Relaxed structures: amorphous Ti55Ba45 oxide

A learned potential made each cell by melting and quenching, and DFT then relaxed it at 0 K.

A cell of the glass, with its volume free (Ba18O62Ti22), relaxed in r2SCAN+rVV10:
102
Lattice="11.7106 0 0 0 11.7106 0 0 0 11.7106" pbc="T T T"
O 9.072 2.124 0.135
Ba 3.928 0.864 0.165
Ba 6.289 7.514 0.197
Ti 9.165 5.37 0.332
Ti 10.966 2.357 0.553
Ba 0.324 6.898 0.62
O 1.308 2.184 0.735
O 10.69 4.365 0.821
Ti 3.53 5.955 0.774
O 9.271 7.106 0.927
O 2.176 4.713 1.069
Ba 3.048 9.359 1.49
O 8.025 4.771 1.592
O 0.146 9.885 1.609
O 5.193 2.951 2.092
O 4.176 6.8 2.241
O 10.93 2.126 2.318
Ba 9.316 0.189 2.447
O 7.06 7.761 2.544
O 4.178 0.427 2.758
Ti 8.863 7.554 2.779
O 10.999 7.44 3.023
Ba 1.728 2.772 3.201
O 9.243 9.309 3.167
Ti 11.259 9.251 3.202
O 6.86 0.875 3.442
Ti 5.233 1.812 3.417
Ba 10.048 4.315 3.51
Ba 6.194 5.365 3.473
O 3.718 9.84 3.844
Ba 6.475 9.835 3.942
O 8.701 6.424 4.188
O 1.681 0.182 4.401
O 3.545 4.63 4.424
O 0.991 9.079 4.401
O 10.895 10.777 4.429
Ti 3.468 11.465 4.496
O 3.736 1.927 4.733
O 8.953 2.271 4.713
Ba 2.904 7.388 4.671
O 0.537 4.705 4.947
O 6.062 2.886 5.03
Ti 7.502 1.451 5.164
Ti 0.652 10.683 5.444
O 8.191 11.439 5.549
Ti 4.079 3.542 5.649
O 5.118 11.454 5.599
O 4.848 8.653 5.954
O 7.666 8.828 6.147
Ba 10.083 7.607 6.18
O 2.801 10.663 6.447
O 5.261 4.864 6.493
Ti 1.281 4.868 6.552
O 0.09 0.43 6.821
Ti 4.513 10.153 6.815
O 2.585 3.538 6.867
O 8.183 4.431 6.918
O 2.05 6.435 6.972
O 0.183 9.569 7.016
Ti 8.008 10.334 6.973
O 7.376 1.798 7.088
Ti 6.578 3.647 7.115
Ba 10.064 2.451 7.152
Ba 6.216 7.246 7.552
O 11.607 4.655 7.741
O 5.054 2.454 7.889
O 9.49 9.842 7.887
O 6.398 10.83 7.893
Ti 11.116 11.007 8.074
Ba 2.417 1.153 8.241
O 8.728 6.754 8.212
Ti 6.114 1.041 8.48
O 4.224 9.242 8.574
O 6.556 4.466 8.821
O 9.828 0.499 8.916
Ti 8.371 5.118 8.864
Ba 1.764 8.484 8.9
Ba 3.868 4.847 8.983
O 9.577 3.845 9.272
O 4.692 0.181 9.372
O 0.648 11.091 9.36
Ti 11.368 4.669 9.61
O 6.677 8.722 9.656
Ti 5.424 10.029 9.734
O 7.189 1.335 9.883
O 1.42 5.125 10.128
Ba 9.231 8.487 10.183
O 3.123 2.848 10.395
O 0.071 3.017 10.439
O 10.531 6.062 10.388
Ti 9.02 0.672 10.601
O 7.893 5.587 10.696
O 11.705 9.002 10.761
Ti 1.739 3.548 11.29
O 8.493 10.903 11.325
Ti 0.352 10.685 11.384
Ba 6.617 3.376 11.52
O 4.878 5.351 11.455
O 4.981 9.947 11.458
O 10.885 0.455 11.595
O 2.832 7.334 11.567
O 2.071 10.968 11.57

A cell of the glass, with its volume free (Ba18O62Ti22), relaxed in r2SCAN+rVV10:
102
Lattice="11.8975 0 0 0 11.8975 0 0 0 11.8975" pbc="T T T"
O 1.06 2.774 0.09
O 11.709 5.14 0.066
O 5.662 9.548 0.202
O 8.693 4.864 0.286
O 2.4 6.289 0.264
O 3.122 0.564 0.365
Ti 10.542 8.714 0.432
O 9.507 7.105 0.628
Ti 7.656 6.422 0.825
O 6.162 5.295 1.173
O 7.289 2.192 1.336
O 9.417 9.779 1.319
Ba 7.404 11.375 1.264
Ti 6.006 3.394 1.502
O 4.373 2.553 1.586
Ba 2.646 8.54 1.588
O 11.867 8.569 1.577
O 4.405 10.824 1.772
Ba 2.23 4.31 1.921
O 11.449 1.063 2.206
Ti 3.066 0.137 2.316
O 1.672 11.011 2.344
Ba 9.476 2.704 2.422
O 7.45 6.963 2.574
Ba 10.998 6.2 2.739
O 2.326 1.815 3.042
O 4.236 6.353 2.952
Ti 5.937 5.851 3.225
O 1.574 6.491 3.179
Ba 11.006 10.471 3.295
O 6.083 3.951 3.365
Ti 0.572 1.638 3.553
O 8.916 0.45 3.731
O 6.656 10.454 3.667
O 11.845 3.383 3.901
O 3.703 8.734 4.071
O 3.876 11.745 4.119
Ti 4.874 10.18 4.223
Ti 2.809 6.916 4.374
O 10.516 8.027 4.356
O 9.316 4.189 4.549
Ba 4.348 2.396 4.672
Ti 7.523 11.804 4.716
O 0.454 0.454 4.858
O 6.311 6.216 4.935
Ba 7.992 8.269 4.916
O 6.588 1.27 5.44
Ti 10.887 4.173 5.418
O 3.317 5.577 5.435
O 11.687 5.742 5.497
O 1.628 7.825 5.647
Ti 11.637 7.899 5.766
Ba 2.169 10.481 5.818
O 5.176 10.028 5.956
O 8.18 10.858 6.073
Ba 7.356 3.891 6.184
O 11.65 9.688 6.156
Ba 10.405 0.275 6.549
O 11.489 2.95 6.714
Ba 5.037 7.069 6.983
O 3.534 2.54 7.051
Ba 1.847 4.591 7.235
O 7.759 6.828 7.19
O 9.709 4.686 7.351
O 10.688 7.464 7.363
Ti 9.297 6.407 7.927
Ba 6.334 11.663 7.889
O 9.178 2.064 8.173
Ti 10.511 3.147 8.345
O 2.601 9.895 8.253
O 6.151 2.362 8.383
O 4.52 4.833 8.377
Ti 4.483 3.011 8.488
O 10.104 11.112 8.751
Ba 0.056 9.154 8.854
O 0.058 2.36 9.345
O 4.974 7.987 9.453
Ti 3.391 9.169 9.616
O 9.135 6.431 9.719
O 1.374 4.936 9.803
O 2.195 7.647 9.81
O 4.927 10.399 9.885
O 3.524 2.436 10.016
O 10.312 4.078 10.09
O 7.729 9.982 10.094
Ti 9.39 10.898 10.321
Ba 7.889 2.638 10.515
Ti 6.269 8.941 10.531
Ti 0.311 3.64 10.667
Ba 4.635 5.765 10.82
O 11.434 7.353 10.807
Ti 1.194 6.461 10.859
O 10.908 10.045 11.017
O 9.189 0.503 11.243
Ti 10.07 5.754 11.169
O 2.803 10.001 11.219
O 5.515 0.587 11.327
O 6.855 7.326 11.348
O 5.58 3.377 11.45
Ti 4.341 1.965 11.562
Ba 0.541 0.299 11.748
Ti 4.371 10.966 11.708

A cell of the glass, with its volume free (Ba18O62Ti22), relaxed in r2SCAN+rVV10:
102
Lattice="11.7971 0 0 0 11.7971 0 0 0 11.7971" pbc="T T T"
O 6.23 0.981 0.002
Ba 1.048 10.746 0.084
O 10.169 11.494 0.406
O 3.558 0.25 0.898
O 10.919 2.591 0.944
Ti 9.603 1.457 0.993
O 7.117 5.34 1.119
O 4.738 2.991 1.186
Ti 6.614 3.704 1.193
Ba 7.865 10.074 1.212
Ba 1.664 2.227 1.276
O 8.152 2.657 1.407
O 9.305 7.735 1.369
O 0.22 8.555 1.356
Ba 5.012 7.091 1.481
Ti 5.008 0.998 1.583
O 1.222 5.038 1.743
Ba 9.764 4.855 2.021
O 6.201 11.601 2.301
Ti 10.637 8.149 2.407
O 0.529 11.645 2.66
O 9.521 0.735 2.758
O 4.026 8.84 2.758
O 6.274 3.81 3.098
O 3.866 5.263 3.065
Ti 2.104 5.041 3.324
O 4.643 1.546 3.436
O 9.938 9.643 3.4
O 10.883 6.697 3.476
Ti 10.781 11.413 3.488
Ti 4.507 3.38 3.586
Ba 1.857 9.178 3.608
O 2.406 3.277 3.727
O 7.28 8.246 3.702
Ba 7.538 1.636 4.014
Ba 5.251 10.266 4.23
O 8.748 4.005 4.517
O 1.716 6.398 4.501
O 11.6 4.231 4.66
Ti 8.501 9.036 4.676
Ba 6.747 5.787 4.943
O 7.801 10.572 5.088
O 2.772 11.262 5.099
O 11.033 0.021 5.18
Ti 11.747 6.679 5.204
O 4.802 3.681 5.328
O 11.723 8.393 5.377
Ba 1 1.898 5.52
Ti 10.109 4.219 5.611
O 10.014 6.038 6.066
O 4.881 7.507 6.231
O 8.445 8.168 6.351
O 7.587 1.329 6.554
Ba 3.179 5.226 6.713
O 10.233 2.78 6.836
Ti 2.919 10.803 6.77
O 0.756 5.999 6.935
O 2.496 9.066 6.99
Ba 5.084 1.756 7.18
O 4.685 10.547 7.157
Ba 11.426 10.283 7.298
Ti 4.26 8.425 7.538
Ti 8.854 1.844 7.645
O 7.65 5.568 7.556
Ti 8.986 6.866 7.603
O 1.772 0.143 7.692
Ba 7.49 10.421 7.756
O 1.929 2.98 7.898
O 10.687 7.953 8.026
O 5.375 4.031 8.261
O 9.598 0.346 8.43
Ti 11.684 6.527 8.389
O 3.499 7.045 8.635
O 10.21 5.578 8.734
O 8.152 3.08 8.841
O 5.615 8.792 8.825
Ti 2.006 1.528 8.98
Ti 6.865 4.559 8.977
O 6.595 0.785 9.128
O 8.24 7.734 9.133
O 3.702 1.447 9.524
Ti 6.584 7.722 9.949
O 11.167 10.329 9.927
O 6.11 5.975 10.011
O 0.853 6.959 9.978
Ba 10.877 3.35 10.059
Ti 2.609 7.586 10.146
Ti 9.783 11.42 10.307
O 0.868 1.337 10.362
O 2.776 9.297 10.443
O 8.409 10.341 10.373
Ti 7.197 1.768 10.482
Ba 4.823 10.98 10.475
Ba 4.024 4.025 10.564
O 6.597 3.517 10.819
Ba 10.2 8.011 10.814
O 9.033 1.483 10.891
O 1.461 4.106 10.988
O 6.344 8.539 11.495
O 11.06 5.582 11.646
O 2.918 6.501 11.572
Ti 1.038 5.613 11.765

A cell of the glass, with its volume free (Ba18O62Ti22), relaxed in r2SCAN+rVV10:
102
Lattice="11.7739 0 0 0 11.7739 0 0 0 11.7739" pbc="T T T"
O 3.027 6.324 0.125
O 0.957 8.345 0.081
O 1.097 4.897 0.303
Ba 6.152 3.434 0.469
O 5.791 6.4 0.712
O 3.598 3.304 0.815
O 10.202 9.365 0.953
O 5.809 0.803 1.315
Ba 5.913 9.249 1.622
O 3.378 10.2 1.938
O 0.846 1.679 2.004
O 7.949 4.678 1.959
O 8.119 7.737 1.98
Ba 0.594 10.817 1.961
O 8.117 1.837 2.103
Ba 2.389 7.506 2.332
O 11.026 7.167 2.368
O 10.605 3.487 2.51
Ti 9.722 8.33 2.514
O 7.896 11.052 2.717
Ti 8.758 3.346 2.778
Ti 6.512 0.733 2.925
Ti 11.611 2.16 3.31
Ba 3.264 2.847 3.309
O 4.656 7.819 3.619
O 5.921 2.502 3.673
O 10.23 9.816 3.699
Ti 3.521 10.652 3.667
O 5.376 11.272 3.747
Ba 6.899 6.242 3.76
O 10.595 0.74 3.914
O 1.74 9.545 3.941
O 2.694 0.398 3.974
O 2.408 5.537 4.045
Ti 9.092 11.401 4.052
Ba 11.166 5.627 4.332
O 0.964 2.998 4.473
O 8.704 3.701 4.571
O 9.169 7.565 4.556
O 7.814 0.937 4.82
Ti 6.721 2.412 5.346
Ti 4.515 7.979 5.39
Ti 9.976 8.857 5.471
O 3.765 9.771 5.501
O 11.69 8.168 5.604
Ti 2.82 5.586 5.742
Ti 1.626 9.076 5.691
O 9.032 10.572 5.726
O 4.632 6.06 5.947
O 6.197 8.296 5.852
O 2.966 3.707 6.128
O 10.861 3.278 6.233
O 2.594 7.545 6.211
Ti 1.032 3.393 6.285
O 7.003 3.965 6.336
O 5.568 1.589 6.383
Ti 9.061 3.84 6.501
O 1.001 5.229 6.515
Ba 6.441 10.77 6.473
Ba 3.217 0.384 6.585
O 9.403 5.489 6.948
O 1.304 10.301 6.934
Ba 10.56 0.768 7.016
O 1.241 1.924 7.375
O 9.68 8.611 7.373
Ba 7.139 6.634 7.566
O 8.775 2.538 7.825
Ba 4.902 3.578 8.143
Ba 11.381 6.739 8.069
O 7.334 9.414 8.534
O 4.693 10.195 8.784
O 3.45 1.487 8.863
Ti 9.092 9.511 8.894
Ti 1.7 1.685 9.246
O 9.578 11.277 9.228
O 11.464 1.475 9.389
O 7.291 4.588 9.406
Ba 2.323 9.218 9.356
Ti 7.936 2.939 9.502
O 1.664 6.61 9.575
O 6.087 7.258 9.787
Ti 5.8 9.21 9.818
O 11.446 9.6 9.831
O 6.499 1.925 9.986
Ti 11.387 11.578 10.137
O 1.578 11.747 10.148
O 1.87 3.182 10.24
O 9.135 8.412 10.323
O 4.405 4.845 10.425
Ba 4.412 0.286 10.926
O 10.982 6.691 10.891
O 8.864 2.984 11.034
O 4.359 8.559 11.02
Ti 4.773 6.679 11.086
O 6.445 10.31 11.076
Ti 1.099 6.557 11.233
Ti 10.891 8.552 11.254
Ti 2.858 4.364 11.41
Ba 8.286 6.183 11.484
Ba 8.292 0.213 11.736
Ba 11.322 2.94 11.685
O 10.933 0.183 11.763

A cell of the glass, with its volume free (Ba18O62Ti22), relaxed in r2SCAN+rVV10:
102
Lattice="11.7903 0 0 0 11.7903 0 0 0 11.7903" pbc="T T T"
O 3.748 8.33 0.106
Ti 5.614 8.559 0.144
Ba 1.828 10.602 0.184
O 4.141 0.002 0.32
Ti 8.039 6.029 0.614
Ba 11.42 7.067 0.566
O 0.691 1.651 0.78
O 8.986 7.891 1.015
O 9.546 5.036 1.142
O 8.557 10.744 1.287
O 11.611 9.539 1.506
O 6.624 2.371 1.557
O 6.381 9.062 1.745
Ti 10.465 10.884 1.66
Ti 3.038 7.76 1.852
O 7.269 6.208 2.232
Ti 8.324 9.03 2.159
Ba 5.996 11.756 2.163
O 1.579 6.828 2.297
O 4.516 6.954 2.5
Ba 9.183 2.698 2.552
O 2.703 9.332 2.592
O 11.158 0.379 2.685
Ti 0.862 1.673 2.654
O 2.562 2.772 2.748
Ba 5.51 4.436 2.86
O 9.704 9.841 3.299
O 11.662 2.902 3.448
Ti 5.976 7.763 3.501
O 7.905 8.118 3.724
O 10.295 6.197 3.876
Ba 0.287 8.924 3.938
O 1.784 0.7 4.024
Ti 8.475 6.155 3.959
O 7.99 4.394 4.074
Ba 1.278 4.988 4.139
O 4.61 0.878 4.327
O 5.504 9.232 4.347
Ti 3.182 1.968 4.381
O 8.765 0.655 4.569
O 6.156 6.45 4.701
O 4.105 3.703 4.88
Ba 3.369 10.312 4.941
Ti 9.312 10.762 4.966
Ba 10.917 1.748 5.749
O 8.688 6.492 5.798
O 0.162 7.26 5.804
O 10.917 10.788 5.771
Ti 10.562 6.122 5.932
O 11.162 4.434 6.035
O 8.085 10.271 6.148
O 2.487 2.29 6.163
Ba 6.571 0.539 6.289
O 2.352 5.131 6.548
O 3.539 8.058 6.46
Ba 7.206 4.51 6.56
Ti 3.687 3.797 6.673
Ba 6.674 8.25 6.673
O 8.652 2.229 7.178
O 5.34 2.773 7.185
O 4.982 10.336 7.269
O 4.682 5.407 7.408
Ti 3.241 6.604 7.388
O 2.149 10.146 7.409
O 10.454 6.4 7.888
Ba 11.699 8.798 7.927
Ti 3.686 9.524 8.142
Ba 2.242 0.76 8.255
O 7.439 6.362 8.427
Ba 0.493 4.505 8.45
O 1.795 6.778 8.616
O 3.343 3.268 8.726
Ti 8.775 2.417 8.922
O 4.783 0.817 9.04
Ti 5.047 2.55 8.995
Ti 9.054 6.829 9.016
O 4.08 7.772 9.024
O 9.24 8.595 9.048
O 9.719 3.917 9.292
O 6.987 2.824 9.439
O 9.748 1.012 9.564
O 3.512 10.521 9.754
O 0.627 1.834 9.882
Ba 5.5 5.557 9.926
Ti 2.579 7.404 10.253
Ba 8.577 10.64 10.435
Ti 4.996 11.481 10.618
O 9.303 6.17 10.74
O 1.163 8.422 10.684
O 6.022 9.892 10.787
O 4.923 3.056 10.997
O 6.593 0.733 11.121
Ti 11.12 1.405 11.052
O 11.726 4.611 11.131
O 2.8 5.901 11.141
Ti 10.007 4.348 11.178
O 6.588 7.166 11.481
Ti 6.594 2.603 11.56
Ba 2.343 3.372 11.609
O 10.89 11.463 11.631
O 9.783 2.551 11.738
O 7.273 4.451 11.681

A cell of the glass, with its volume free (Ba18O62Ti22), relaxed in r2SCAN+rVV10:
102
Lattice="11.7047 0 0 0 11.7047 0 0 0 11.7047" pbc="T T T"
Ba 6.749 9.256 0.146
O 8.296 5.221 0.385
Ti 10.97 10.664 0.399
Ti 5.41 0.853 0.789
O 4.068 7.244 0.75
O 8.718 2.532 0.853
Ti 9.954 4.186 0.934
Ba 1.8 1.88 1.033
O 11.219 8.763 0.97
O 0.925 11.057 0.995
O 2.877 4.668 1.094
Ti 2.414 6.382 1.051
O 3.911 0.076 1.621
Ti 9.981 1.342 1.6
O 6.083 2.477 1.552
O 10.703 5.752 1.761
O 8.456 7.612 1.767
O 11.01 2.812 1.982
O 6.002 6.004 1.984
Ti 10.318 7.589 1.96
O 6.36 11.345 1.968
O 10.257 11.214 2.103
Ti 7.714 5.993 2.331
Ti 4.703 7.711 2.475
Ti 7.632 2.65 2.596
O 3.541 9.206 2.567
O 1.773 6.976 2.734
O 8.541 4.293 2.763
O 6.025 8.89 2.857
Ti 4.831 10.606 2.864
O 8.712 1.316 3.134
Ba 0.935 9.79 3.246
O 1.999 2.739 3.362
Ba 4.277 3.981 3.498
O 10.43 8.27 3.582
Ba 8.272 10.275 3.622
O 4.311 6.778 3.946
O 6.719 3.086 4.145
Ba 0.023 4.471 4.118
O 7.567 6.136 4.236
Ti 2.403 6.874 4.533
O 4.886 11.074 4.527
O 1.305 0.098 4.773
Ti 1.931 1.807 4.908
O 2.484 5.174 4.934
Ti 7.62 4.493 5.141
O 0.76 7.153 5.406
O 9.245 3.715 5.564
O 3.554 1.987 5.695
O 0.745 2.729 5.903
Ba 9.852 7.276 5.942
Ba 5.762 7.912 5.864
O 2.978 8.2 5.897
O 8.203 11.557 5.903
Ba 10.454 1.056 5.967
O 8.033 8.96 6.145
Ba 6.044 1.332 6.214
O 6.115 4.016 6.312
Ba 3.117 10.93 6.66
O 7.996 5.501 6.794
Ti 1.517 7.776 7.101
Ba 3.174 4.166 7.227
Ti 7.941 10.399 7.263
O 5.841 10.163 7.352
Ti 9.414 4.215 7.475
O 10.86 5.142 7.518
O 11.46 8.279 7.644
O 5.215 6.148 7.749
O 0.454 11.558 7.667
Ti 6.446 4.881 7.951
O 9.674 2.523 8.069
O 2.011 6.415 8.088
O 9.737 10.249 8.135
O 1.931 9.271 8.324
O 7.301 0.253 8.424
Ti 0.12 9.995 8.418
O 4.512 0.581 8.539
Ti 5.791 10.96 9.048
O 5.76 3.642 9.063
O 8.269 4.763 9.124
O 2.514 2.931 9.311
O 7.533 9.521 9.297
Ba 0.144 1.88 9.389
Ba 4.052 7.413 9.54
Ti 3.526 1.55 9.827
Ba 11.626 6.237 9.767
Ti 9.242 9.397 9.786
Ba 7.977 2.03 10.036
O 9.302 7.502 10.142
O 4.833 9.742 10.074
O 11.439 10.003 10.206
O 2.225 0.472 10.307
Ti 8.155 6.071 10.436
O 6.506 6.605 10.421
O 6.155 0.198 10.985
O 10.722 4.063 11.09
O 1.774 6.977 11.22
Ba 2.484 9.803 11.292
O 9.097 10.181 11.39
O 4.211 2.048 11.476
O 10.62 0.829 11.615
Ba 5.201 4.458 11.577
